Relaxed structures: amorphous W63Cu27Hf10

A learned potential made each cell by melting and quenching, and DFT then relaxed it at 0 K.

A cell of the glass, with its volume free (Cu26Hf10W61), relaxed in r2SCAN:
97
Lattice="11.502 0 0 0 11.502 0 0 0 11.502" pbc="T T T"
W 1.457 4.304 0.165
W 2.485 1.301 0.281
Hf 10.617 6.281 0.322
W 11.434 1.997 0.357
Cu 9.953 0.069 0.604
Cu 9.895 8.943 0.602
Hf 7.244 7.9 0.745
Hf 5.425 0.959 0.869
W 7.646 10.591 0.957
Hf 4.755 5.768 1.218
Cu 2.761 10.123 1.304
W 6.634 3.563 1.443
W 9.786 3.771 1.533
Cu 5.232 9.65 1.6
Cu 0.584 8.594 1.707
Cu 0.719 0.013 1.975
W 8.06 1.287 2.197
W 8.1 5.717 2.295
W 1.378 5.83 2.322
W 3.075 7.877 2.323
W 1.123 2.876 2.608
W 3.794 3.299 2.632
Cu 10.446 1.57 2.806
Hf 9.843 10.312 2.949
Hf 3.166 0.606 3.011
W 10.133 7.461 3.006
Cu 7.704 8.64 3.169
Cu 5.539 7.557 3.275
Cu 5.908 4.791 3.62
W 6.665 10.959 3.598
W 10.669 5.111 3.72
Cu 1.557 9.755 3.653
Cu 3.695 5.905 3.772
Cu 4.173 9.748 3.768
W 6.002 2.094 3.878
W 8.379 3.465 3.9
Cu 0.4 0.374 4.33
W 1.203 7.263 4.507
W 1.919 4.395 4.586
W 7.682 6.537 4.695
W 9.041 0.687 4.816
Cu 2.214 1.746 5.108
W 11.101 2.831 5.079
Cu 4.394 0.19 5.214
Cu 8.337 9.583 5.387
W 10.021 7.349 5.593
W 11.019 9.803 5.568
W 4.323 3.465 5.666
W 5.223 6.253 5.723
W 3.411 8.181 5.748
W 5.82 9.081 5.749
W 6.84 4.081 5.997
W 9.281 4.784 6.203
Hf 2.199 10.599 6.256
W 0.329 5.409 6.389
Hf 6.521 0.343 6.455
W 8.677 2.174 6.832
W 0.002 1.009 6.907
W 1.815 3.277 7.078
W 2.966 5.841 7.111
Cu 3.709 1.359 7.196
W 0.717 7.925 7.204
W 7.527 6.721 7.361
W 9.145 11.149 7.352
Cu 5.985 2.538 7.837
W 9.522 8.621 7.815
W 10.868 3.418 7.981
Cu 5.499 4.976 7.989
W 5.011 7.598 8.131
W 4.5 10.315 8.1
W 7.124 9.433 8.165
W 0.088 10.343 8.355
W 10.211 6.112 8.463
Cu 3.772 3.426 8.631
Cu 2.205 0.145 8.809
Hf 8.174 4.002 8.845
W 2.579 8.492 8.912
W 1.14 5.494 9.243
W 7.254 0.844 9.349
W 10.107 1.237 9.479
W 4.598 1.147 9.596
W 1.302 2.433 9.635
W 3.702 5.689 9.864
W 11.312 8.182 9.89
W 6.261 6.412 10.015
Cu 8.612 7.47 10.025
W 9.204 10.21 10.015
W 6.036 3.565 10.344
Cu 10.483 3.981 10.433
W 6.024 10.219 10.396
Cu 3.426 10.574 10.597
Hf 0.717 10.566 11.045
W 4.347 8.16 11.054
W 8.43 2.285 11.262
Cu 8.199 5.111 11.273
W 3.89 3.336 11.421
W 1.976 7.26 11.401

A cell of the glass, with its volume free (Cu28Hf10W65), relaxed in r2SCAN:
103
Lattice="11.72 0 0 0 11.72 0 0 0 11.72" pbc="T T T"
W 3.641 0.327 0.35
W 11.4 6.401 0.415
W 2.463 3.199 0.517
Cu 7.237 7.902 0.593
Cu 1.581 10.454 0.616
Hf 8.613 10.263 0.914
W 6.578 0.885 1.087
W 11.285 8.938 1.066
W 3.98 5.185 1.378
W 2.194 7.744 1.379
W 6.608 3.658 1.647
W 11.119 11.457 1.69
Cu 9.359 7.437 1.8
Cu 3.588 9.951 1.893
W 1.076 4.998 1.958
W 4.864 7.62 2.008
W 0.051 2.364 2.244
W 9.842 4.796 2.176
W 9.049 2.097 2.316
W 4.294 2.296 2.279
W 7.058 6.037 2.276
Cu 6.039 10.048 2.258
W 2.154 0.623 2.731
Cu 7.6 8.502 2.998
W 0.014 7.174 3.115
W 1.081 9.832 3.138
W 2.308 3.453 3.481
W 9.889 9.53 3.497
W 8.062 11.477 3.512
W 4.703 11.544 3.649
W 6.529 2.088 3.667
Cu 2.643 6.29 3.683
W 7.877 4.308 4.139
Hf 4.919 4.833 4.151
Hf 11.116 0.416 4.383
Hf 3.988 8.733 4.441
Hf 9.29 6.591 4.456
Hf 11.031 3.914 4.563
Cu 6.381 7.153 4.553
Cu 8.787 1.885 4.984
W 6.673 9.745 5.023
Cu 1.603 8.204 5.09
W 2.141 11.027 5.256
Hf 3.88 2.03 5.388
W 6.447 0.545 5.703
Cu 2.199 4.567 5.737
Cu 0.38 6.292 5.691
W 11.218 9.352 5.653
W 1.153 1.99 5.839
Cu 8.768 8.553 5.962
Cu 6.303 3.211 6.074
W 9.115 11.128 6.095
Cu 3.122 6.779 6.25
W 8.91 4.022 6.65
W 6.951 5.727 6.572
W 4.517 10.771 6.564
Cu 5.308 7.954 6.686
W 10.517 1.801 6.887
W 4.509 4.825 7.134
W 10.052 6.304 7.219
Cu 0.001 4.098 7.371
W 0.059 11.153 7.426
W 2.483 0.544 7.588
W 7.918 1.641 7.596
Cu 2.547 3.216 7.741
Hf 2.471 9.244 7.717
Cu 7.607 7.947 7.793
Cu 0.135 7.991 7.872
Cu 1.638 5.778 8.032
Hf 6.939 10.587 8.011
W 5.164 1.683 8.091
Cu 9.815 9.336 8.179
W 6.599 3.775 8.721
Cu 5.705 6.423 8.781
Cu 3.373 7.053 8.915
Cu 5.028 8.859 8.919
W 9.497 0.158 8.984
W 8.248 5.78 9.039
W 0.09 1.557 9.192
W 9.744 3.587 9.179
W 4.332 11.324 9.422
W 11.145 5.914 9.545
W 4.033 4.48 9.751
Cu 1.693 11.023 9.81
W 2.886 1.785 9.871
W 1.147 3.874 9.953
Cu 7.072 7.915 10.065
Cu 8.291 9.99 10.118
W 7.064 0.929 10.157
W 0.875 8.366 10.305
W 9.756 8.025 10.679
W 11.039 10.572 10.657
W 3.248 9.158 10.918
W 6.358 5.205 11.131
W 2.173 6.005 11.061
W 5.119 2.588 11.18
W 8.024 3.149 11.217
W 4.7 7.131 11.203
Hf 5.804 10.073 11.404
W 9.696 1.193 11.587
W 8.892 5.689 11.602
W 0.923 1.153 11.673
W 10.917 3.531 11.651

A cell of the glass, with its volume free (Cu26Hf10W61), relaxed in r2SCAN:
97
Lattice="11.4831 0 0 0 11.4831 0 0 0 11.4831" pbc="T T T"
W 7.994 4.307 0.121
W 0.609 2.102 0.195
Cu 6.205 6.37 0.29
W 4.772 4.047 0.377
Cu 7.376 8.813 0.394
Cu 2.22 7.875 0.5
W 2.763 10.688 0.488
W 5.529 11.124 0.457
W 8.413 11.122 0.827
W 9.512 2.143 0.945
Cu 11.162 7.635 0.954
W 10.791 4.583 1.356
W 8.675 6.526 1.437
W 11.017 11.384 1.361
Cu 7.112 2.206 1.591
Cu 1.331 6.088 1.934
W 2.257 3.645 1.999
Hf 3.978 6.195 1.966
Hf 4.661 1.805 2.052
Cu 3.794 8.768 2.123
W 1.993 0.927 2.361
W 6.657 4.868 2.448
W 1.1 9.575 2.448
W 6.353 7.866 2.476
Hf 9.411 9.144 2.513
Cu 3.969 10.914 2.756
W 11.301 2.384 2.879
W 6.667 11.008 2.985
W 8.994 3.859 3.337
W 8.96 0.865 3.435
W 10.749 6.772 3.404
Cu 4.504 3.944 3.496
W 2.168 7.608 3.851
Cu 8.191 6.43 4.001
W 0.466 4.625 4.092
W 0 0.093 4.178
W 6.651 2.278 4.178
W 5.027 9.406 4.459
W 2.132 2.345 4.595
W 5.477 6.668 4.645
Cu 7.53 8.705 4.631
W 4.557 0.896 4.803
W 3.036 5.463 4.943
Cu 9.373 10.124 4.872
Cu 6.998 4.618 5.03
W 2.478 10.911 5.018
Cu 10.781 2.437 5.318
Hf 0.341 9.172 5.413
Cu 9.646 7.706 5.47
W 7.135 11.261 5.658
W 9.874 4.899 5.892
W 4.405 3.52 6.028
W 0.589 6.468 6.019
W 8.327 2.369 6.051
W 3.355 8.131 6.056
Cu 9.942 0.264 6.415
W 1.287 3.709 6.613
W 7.702 6.497 6.714
W 6.261 8.586 6.831
W 4.734 10.637 6.87
W 0.771 0.908 6.995
Cu 6.661 4 7.209
W 5.016 6.038 7.338
W 5.848 1.631 7.4
W 8.65 9.383 7.371
W 3.239 1.375 7.462
Cu 2.306 10.283 7.56
Cu 10.306 2.763 7.698
Cu 1.491 8.089 7.741
W 2.49 5.739 7.857
Cu 8.238 0.479 7.962
W 10.15 7.283 8.024
W 8.789 4.924 8.434
Hf 11.244 9.86 8.431
Cu 11.466 5.082 8.45
W 4.331 8.509 8.551
Cu 7.949 2.62 8.852
W 3.791 3.729 8.881
W 1.139 2.722 9.007
Hf 7.214 7.333 9.508
Hf 6.897 10.372 9.487
W 4.143 11.142 9.498
W 6.292 4.592 9.606
W 1.538 0.17 9.75
Hf 10.108 0.599 9.877
W 0.63 7.342 9.924
Cu 2.367 9.169 9.88
W 5.445 1.996 10.059
W 10.252 3.493 10.214
Hf 4.012 6.32 10.26
W 9.526 8.915 10.513
W 10.015 6.141 10.554
Cu 7.688 1.402 10.79
Hf 1.534 4.793 10.927
W 3.085 1.993 11.016
W 4.865 8.793 11.216
Cu 0.396 9.69 11.179

A cell of the glass, with its volume free (Cu28Hf10W65), relaxed in r2SCAN:
103
Lattice="11.7095 0 0 0 11.7095 0 0 0 11.7095" pbc="T T T"
Hf 3.525 4.911 0.12
W 0.708 4.239 0.294
W 5.782 6.53 0.446
W 6.468 3.991 0.637
W 10.331 8.809 0.564
Cu 3.195 7.312 0.821
W 4.78 0.82 0.902
W 8.832 5.826 1.013
W 7.509 8.532 0.976
W 7.388 1.354 1.082
W 0.219 11.05 1.198
W 0.305 6.799 1.293
Cu 9.909 1.172 1.613
Cu 2.228 0.89 1.833
Cu 3.6 2.988 1.9
W 3.102 10.137 1.934
W 0.302 2.516 2.221
W 9.052 10.438 2.225
Cu 8.482 3.463 2.334
W 6.092 10.794 2.345
W 5.087 8.244 2.427
W 1.861 4.936 2.627
W 10.664 4.842 2.666
W 4.541 5.519 2.763
W 6.05 3.102 3.049
W 7.064 6.095 2.951
W 9.481 7.453 2.983
W 0.09 9.196 2.976
W 2.522 7.778 3.185
W 4.383 0.791 3.445
W 7.938 0.942 3.554
W 10.803 11.683 3.701
W 7.253 8.943 3.791
Cu 2.118 2.053 3.877
W 1.884 11.009 4.106
W 10.048 2.507 4.202
Cu 3.836 3.499 4.3
W 0.24 6.765 4.311
Cu 7.969 4.253 4.571
W 4.32 9.931 4.592
W 0.572 3.949 4.873
W 9.562 9.186 4.934
W 2.762 5.766 4.964
Cu 6.383 11.398 5.045
W 4.959 7.482 5.06
W 10.023 5.571 5.432
Cu 7.7 6.955 5.448
W 0.426 1.166 5.564
Hf 5.755 2.044 5.621
Hf 5.676 4.969 5.718
W 1.978 8.373 5.682
Cu 3.073 1.378 6.018
W 11.686 10.197 5.955
Hf 9.286 0.197 6.215
Cu 8.267 2.56 6.246
Hf 6.852 9.463 6.524
Cu 3.295 3.88 6.582
Cu 11.136 7.746 6.744
W 10.685 3.21 6.91
Cu 8.108 5.085 7.056
Cu 2.021 10.958 7.155
Cu 1.435 2.754 7.337
Hf 0.854 5.613 7.265
W 4.056 8.862 7.274
W 4.587 11.43 7.25
W 3.515 6.331 7.543
W 6.055 6.887 7.776
Cu 6.767 3.346 7.916
Hf 8.783 7.727 7.936
W 6.869 0.71 8.035
Cu 10.594 9.821 8.125
W 11.473 0.764 8.172
W 4.461 2.354 8.224
Cu 10.197 5.476 8.32
W 1.519 8.358 8.347
Cu 8.476 10.704 8.454
W 9.251 2.097 8.828
W 2.322 1.057 9.096
W 5.96 9.556 9.096
W 2.725 4.211 9.242
W 0.087 3.461 9.45
W 3.169 10.116 9.425
W 5.262 4.891 9.5
Hf 7.963 4.908 9.801
W 3.958 7.461 9.941
W 11.21 7.995 9.888
W 0.56 10.636 9.903
W 4.875 0.324 9.985
Cu 6.757 7.452 10.145
Cu 8.597 9.273 10.241
W 6.939 2.183 10.301
W 1.501 6.298 10.255
Cu 10.652 5.536 10.731
Cu 8.977 7.123 10.651
Cu 4.533 2.755 10.818
Hf 9.548 11.679 10.853
W 0.084 1.404 11.158
W 6.9 10.928 11.2
Cu 2.57 11.529 11.444
Cu 2.383 2.328 11.512
Hf 9.551 3.16 11.634
W 1.49 8.927 11.622
W 4.734 9.5 11.647

A cell of the glass, with its volume free (Cu26Hf10W61), relaxed in r2SCAN:
97
Lattice="11.4999 0 0 0 11.4999 0 0 0 11.4999" pbc="T T T"
Hf 10.671 2.419 0.072
W 8.384 0.343 0.205
W 3.121 9.602 0.199
W 9.215 5.273 0.341
W 4.077 0.737 0.377
Hf 0.125 10.012 0.89
W 6.359 10.272 0.904
W 2.355 7.079 1.011
W 10.71 7.252 1.077
W 6.385 1.654 1.218
W 7.131 7.42 1.428
Cu 4.458 3.367 1.467
W 6.652 4.596 1.739
W 9.011 9.685 1.718
Cu 4.641 6.186 1.821
W 11.359 4.457 1.927
Cu 10.169 0.586 2.066
W 1.054 1.923 2.219
W 2.454 4.676 2.199
W 2.547 11.111 2.273
W 4.563 8.796 2.359
Hf 8.838 2.889 2.46
Cu 7.836 0.28 2.896
W 1.625 8.676 2.862
W 8.939 6.08 2.96
Cu 3.562 2.012 3.1
W 5.129 11.238 3.121
W 10.286 8.329 3.521
W 6.146 2.37 3.644
W 0.548 6.315 3.647
W 6.162 6.824 3.677
W 7.477 9.255 3.695
W 0.044 10.735 3.724
W 4.506 4.487 4.002
W 3.303 6.884 4.058
W 11.005 1.901 4.339
W 1.668 3.687 4.403
Cu 1.978 0.969 4.5
W 10.358 4.419 4.631
W 7.444 4.687 4.59
W 3.123 10.157 4.843
Cu 6.655 0.026 5.061
Cu 9.14 0.062 5.119
Cu 8.316 2.4 5.141
W 5.476 8.832 5.266
Cu 4.411 1.3 5.374
W 1.159 8.5 5.421
W 8.212 7.101 5.695
W 10.026 9.252 5.855
Cu 5.952 3.207 6.012
W 5.38 5.988 6.074
W 0.289 11.321 6.232
Cu 3.492 3.853 6.331
W 10.767 6.495 6.275
W 2.023 5.971 6.485
Cu 7.576 9.796 6.548
Cu 9.022 4.593 6.747
W 0.53 3.774 6.776
W 3.561 7.968 6.8
W 10.059 2.047 6.897
W 2.412 1.428 6.99
W 7.419 0.963 7.255
Hf 4.967 10.84 7.299
Cu 2.292 10.34 7.404
W 4.731 2.272 7.942
W 9.822 10.905 7.865
Hf 0.412 8.442 8.06
Cu 9.015 8.356 8.063
Hf 6.121 7.9 8.217
Hf 7.062 3.8 8.349
W 4.609 5.336 8.505
Cu 0.576 5.78 8.526
Cu 8.297 6.162 8.51
Hf 0.487 1.523 8.933
W 2.43 3.801 8.856
Cu 3.415 9.272 9.12
W 7.616 10.583 9.104
Hf 10.145 4.196 9.171
W 8.992 1.615 9.328
W 2.769 6.873 9.283
W 3.231 0.753 9.418
Cu 1.231 10.373 9.714
W 6.203 1.084 9.893
Cu 10.33 6.825 9.876
Cu 10.334 9.252 10.067
Cu 5.284 10.187 10.104
Cu 10.601 11.458 10.444
W 4.944 3.159 10.487
Hf 8.078 8.245 10.645
W 6.568 5.677 10.687
Cu 0.887 8.033 10.651
W 7.811 3.185 11.085
W 0.767 5.288 11.078
W 4.942 7.677 11.059
W 3.662 5.247 11.183
Cu 1.43 0.534 11.427
W 2.155 2.949 11.415

A cell of the glass, with its volume free (Cu28Hf10W65), relaxed in r2SCAN:
103
Lattice="11.7287 0 0 0 11.7287 0 0 0 11.7287" pbc="T T T"
Cu 6.609 6.081 0.068
Cu 11.053 7.939 0.116
W 0.188 0.826 0.184
W 2.472 2.622 0.28
Cu 9.242 3.636 0.398
Hf 7.246 1.487 0.512
W 4.085 6.715 0.612
W 6.913 10.244 0.738
W 0.045 3.636 0.845
Cu 9.303 11.47 0.911
W 1.934 8.896 0.999
W 2.537 11.701 1.128
Cu 11.457 10.269 1.249
Cu 4.45 9.259 1.255
W 1.003 6.383 1.438
Cu 7.076 3.939 1.46
Cu 10.244 5.802 1.53
Cu 6.37 7.768 1.664
Hf 9.159 8.773 1.789
W 5.248 0.073 2.151
W 2.662 4.674 2.179
W 4.622 2.632 2.254
Cu 7.983 6.112 2.326
W 5.245 5.318 2.512
Hf 10.231 1.404 2.64
W 1.526 2.053 2.634
Cu 9.218 3.898 2.756
Cu 0.173 8.509 2.833
W 3.137 7.715 2.948
Cu 7.862 11.437 2.879
Cu 0.67 11.394 3.211
W 0 4.225 3.415
W 7.004 2.258 3.516
Hf 5.825 9.482 3.505
W 3.17 10.426 3.491
Cu 10.299 10.241 3.768
Hf 10.18 6.752 4.081
Cu 3.893 1.186 4.173
Cu 8.306 8.778 4.182
W 1.232 6.408 4.374
W 6.335 6.901 4.372
Cu 2.663 3.155 4.638
W 7.752 4.792 4.677
W 3.704 5.518 4.793
W 5.996 0.109 4.96
W 0.132 2.171 4.995
W 9.326 2.54 5.125
Cu 1.955 0.413 5.209
W 5.496 3.616 5.206
Hf 1.009 9.381 5.19
W 8.584 11.637 5.3
W 3.946 7.967 5.501
Cu 1.277 4.543 6.097
W 3.945 10.422 6.119
W 10.49 4.814 6.165
W 6.684 9.004 6.168
W 9.759 9.138 6.194
W 11.085 11.695 6.17
W 8.527 6.798 6.434
W 7.114 2.019 6.451
W 11.677 7.109 6.721
Cu 3.499 3.891 6.831
W 5.647 6.001 6.793
Hf 4.085 1.375 7.064
W 1.291 2.321 7.446
W 8.089 4.3 7.406
W 6.381 11.212 7.576
W 1.755 11.319 7.563
W 10.337 2.347 7.66
Hf 2.721 6.134 7.757
W 2.248 8.796 7.778
W 5.046 8.303 8.043
W 11.338 9.582 8.107
W 9.112 11.567 8.06
W 5.652 3.813 8.346
Cu 0.309 5.033 8.434
W 8.122 9.092 8.467
W 9.958 6.937 8.69
W 4.115 10.625 8.926
W 11.571 0.467 9.123
W 7.736 1.829 9.065
W 7.323 6.439 9.125
Cu 5.241 1.347 9.45
W 3.183 3.357 9.372
W 9.669 4.127 9.491
W 0.77 7.455 9.621
W 4.831 5.884 9.775
W 2.519 0.91 9.869
W 0.499 3.055 10.045
W 6.986 11.032 10.07
W 3.207 8.088 10.265
Hf 1.369 10.22 10.43
W 7.223 3.98 10.46
W 9.723 1.522 10.624
Hf 9.956 10.133 10.566
W 5.823 8.438 10.68
Cu 11.287 5.592 10.902
W 2.136 5.282 10.978
Cu 8.285 8.193 11.048
Cu 8.966 5.981 11.249
Cu 4.476 10.81 11.301
Cu 4.594 1.358 11.681
W 4.802 4.053 11.686
